Relaxed point defects in RbAcS2 (R-3m)

Each is one defect in a periodic cell, named by the atoms that it adds and removes. Nearby atoms may have rearranged, and its site needn't be the most stable one. Unless it was free, the lattice is the bulk crystal's, which may come from another functional.

P in place of one S atom (Ac12PRb12S23, charge +1), loosely relaxed in r2SCAN:
48
Lattice="-8.9156 2.5737 -7.6936 -2.2289 -9.008 -7.6936 -11.1446 1.2869 7.6936" pbc="T T T"
Rb -11.155 -6.406 -15.336
Ac -11.14 -3.979 -11.654
S -13.326 -2.674 -10.003
S -8.961 -2.638 -9.974
S -6.485 -6.352 -9.862
Rb -11.252 -1.341 -7.772
Rb -13.423 -5.182 -7.695
Rb -17.874 -5.099 -7.692
Rb -8.851 -5.134 -7.673
Rb -15.635 -1.34 -7.722
S -13.528 -0.06 -5.516
S -8.933 -7.701 -5.448
S -4.582 -7.71 -5.449
S -19.951 -3.885 -5.425
S -15.6 -3.917 -5.429
S -11.082 -3.791 -5.435
S -6.756 -3.742 -5.419
S -8.913 0.661 -4.644
Ac -11.127 -6.404 -3.864
Ac -6.735 -6.351 -3.881
Ac -13.396 -2.6 -3.87
Ac -4.41 -2.641 -3.854
Ac -17.794 -2.549 -3.851
Ac -15.737 1.316 -3.877
Ac -15.474 -6.466 -3.838
Ac -11.615 1.332 -3.812
Ac -6.21 1.297 -3.788
Ac -8.927 -2.472 -3.736
P -8.916 2.027 -2.803
S -13.333 -5.153 -2.264
S -8.938 -5.044 -2.289
S -11.254 -1.285 -2.289
S -6.57 -1.327 -2.278
S -2.21 -1.313 -2.256
S -15.588 -1.236 -2.292
S -17.888 2.593 -2.261
S -13.574 2.702 -2.208
Rb -17.735 -0.006 -0.061
Rb -11.148 -3.864 -0.008
Rb -15.546 -3.806 0.022
Rb -8.91 -0.075 -0.044
Rb -13.334 -0.037 -0.001
Rb -4.463 -0.007 -0.007
S -15.445 1.19 2.206
S -13.342 -2.646 2.26
S -8.954 -2.588 2.252
S -11.087 1.27 2.255
Ac -11.16 -1.32 3.848

P in place of one S atom (Ac12PRb12S23, charge +3), loosely relaxed in r2SCAN:
48
Lattice="-8.9156 2.5737 -7.6936 -2.2289 -9.008 -7.6936 -11.1446 1.2869 7.6936" pbc="T T T"
S -9.217 -5.59 -12.873
P -10.693 -6.738 -11.775
Ac -11.312 -3.678 -11.652
S -9.033 -2.658 -9.991
S -13.388 -2.644 -9.925
S -6.501 -6.391 -9.809
Rb -2.352 -8.92 -7.766
Rb -17.867 -5.188 -7.669
Rb -11.208 -1.295 -7.723
Rb -13.502 -5.09 -7.57
Rb -8.822 -5.071 -7.583
Rb -15.65 -1.377 -7.619
S -13.462 0.007 -5.458
S -8.956 -7.715 -5.426
S -4.625 -7.597 -5.447
S -15.666 -3.864 -5.352
S -11.121 -3.782 -5.401
S -6.743 -3.746 -5.367
S -8.74 0.441 -5.188
Ac -11.468 1.363 -3.963
Ac -15.438 -6.438 -3.828
Ac -11.134 -6.402 -3.843
Ac -6.791 -6.374 -3.837
Ac -4.415 -2.666 -3.824
Ac -13.389 -2.554 -3.828
Ac -15.708 1.312 -3.831
Ac -17.798 -2.563 -3.707
Ac -8.939 -2.584 -3.724
Ac -6.007 0.91 -3.566
S -15.641 -1.258 -2.26
S -2.27 -1.284 -2.267
S -11.147 -1.12 -2.34
S -13.43 2.625 -2.254
S -13.323 -5.089 -2.25
S -8.97 -5.082 -2.213
S -17.878 2.606 -2.238
S -6.653 -1.465 -2.115
Rb -15.586 -3.759 0.029
Rb -11.163 -3.751 -0.045
Rb -13.31 0.001 -0.042
Rb -17.798 0.057 0.018
Rb -8.913 -0.137 0.104
Rb -4.457 -0.007 0.077
S -13.356 -2.562 2.231
S -15.391 1.163 2.185
S -8.975 -2.653 2.328
S -11.084 1.269 2.269
Ac -11.145 -1.288 3.898

P in place of one S atom (Ac12PRb12S23, atomic moments summing to 0.5 μB), loosely relaxed in r2SCAN:
48
Lattice="-8.9156 2.5737 -7.6936 -2.2289 -9.008 -7.6936 -11.1446 1.2869 7.6936" pbc="T T T"
Ac -11.131 -3.827 -11.626
S -6.647 -6.426 -9.981
S -13.345 -2.589 -9.986
S -8.909 -2.572 -9.995
P -11.117 -6.472 -9.939
Rb -13.394 -5.158 -7.689
Rb -17.823 -5.146 -7.717
Rb -8.848 -5.138 -7.689
Rb -11.13 -1.298 -7.716
S -4.466 -7.719 -5.471
S -20.038 -3.865 -5.459
S -13.404 -0.017 -5.465
S -8.904 -7.723 -5.428
S -15.594 -3.871 -5.44
S -11.13 -3.862 -5.446
S -6.67 -3.854 -5.425
S -8.903 0.031 -5.41
Ac -15.589 -6.438 -3.854
Ac -11.127 -6.431 -3.864
Ac -6.67 -6.438 -3.866
Ac -17.824 -2.58 -3.863
Ac -13.367 -2.58 -3.87
Ac -8.907 -2.564 -3.858
Ac -4.442 -2.579 -3.857
Ac -15.604 1.286 -3.864
Ac -11.192 1.278 -3.901
Ac -6.627 1.287 -3.86
S -13.364 -5.15 -2.292
S -8.901 -5.145 -2.293
S -15.594 -1.287 -2.292
S -11.153 -1.294 -2.309
S -6.669 -1.298 -2.296
S -2.22 -1.29 -2.282
S -17.827 2.573 -2.291
S -13.378 2.573 -2.295
Rb -11.131 -3.857 -0.029
Rb -6.687 -3.872 -0.022
Rb -15.591 -3.849 -0.02
Rb -8.912 -0.064 0.014
Rb -17.827 0.002 -0.012
Rb -13.35 0.015 -0.034
Rb -4.473 0.008 -0.029
S -13.364 -2.535 2.222
S -8.911 -2.587 2.267
S -15.6 1.291 2.265
S -11.132 1.291 2.262
Ac -11.14 -1.285 3.831
Rb -11.134 1.286 7.673

P in place of one S atom (Ac12PRb12S23, charge +2, atomic moments summing to 0.5 μB), loosely relaxed in r2SCAN:
48
Lattice="-8.9156 2.5737 -7.6936 -2.2289 -9.008 -7.6936 -11.1446 1.2869 7.6936" pbc="T T T"
Ac -11.134 -3.857 -11.66
S -13.329 -2.667 -10
S -8.964 -2.635 -9.967
S -6.496 -6.373 -9.875
Rb -11.254 -1.34 -7.766
Rb -17.877 -5.099 -7.7
Rb -13.473 -5.149 -7.663
Rb -8.813 -5.112 -7.644
S -13.578 -0.089 -5.552
S -8.923 -7.712 -5.452
S -4.525 -7.737 -5.394
S -20.002 -3.907 -5.377
S -15.618 -3.914 -5.42
S -11.082 -3.795 -5.43
S -6.741 -3.76 -5.396
S -8.915 0.662 -4.691
Ac -11.122 -6.412 -3.875
Ac -6.731 -6.376 -3.874
Ac -13.405 -2.611 -3.872
Ac -15.754 1.307 -3.873
Ac -11.708 1.293 -3.886
Ac -6.122 1.265 -3.872
Ac -15.45 -6.467 -3.842
Ac -17.796 -2.55 -3.842
Ac -4.419 -2.626 -3.834
Ac -8.927 -2.533 -3.734
P -8.916 1.895 -2.932
S -13.321 -5.148 -2.267
S -8.934 -5.061 -2.284
S -6.605 -1.264 -2.297
S -2.219 -1.302 -2.252
S -15.587 -1.249 -2.297
S -11.222 -1.239 -2.32
S -17.89 2.594 -2.257
S -13.568 2.676 -2.211
Rb -17.72 -0.024 -0.064
Rb -13.384 -7.657 0.02
Rb -11.15 -3.863 -0.01
Rb -6.743 -3.919 -0.034
Rb -15.553 -3.816 0.012
Rb -13.317 -0.051 -0.022
Rb -8.904 -0.101 0.012
Rb -4.459 0.002 -0.009
S -15.394 1.159 2.169
S -11.075 1.262 2.245
S -13.356 -2.648 2.269
S -8.974 -2.59 2.257
Ac -11.16 -1.304 3.869
